Relaxed structures from a DFT study of the gas-phase silylation CuCl + SiHCl3 → Cu(SiCl3) + HCl

They can include metastable forms and fragments. Learned potentials proposed many of the starting structures.

The reactants' complex (4 Cl, 1 Cu, 1 H and 1 Si atoms, singlet), relaxed in ωB97X-D3(BJ):
7
pbc="F F F"
Cu 0.512 0.716 1.703
Cl 0.743 2.766 2.016
Cl 1.341 0.24 -1.506
Si -0.341 -0.584 -0.783
H -1.421 0.389 -0.615
Cl -0.93 -2.144 -1.917
Cl 0.097 -1.383 1.101
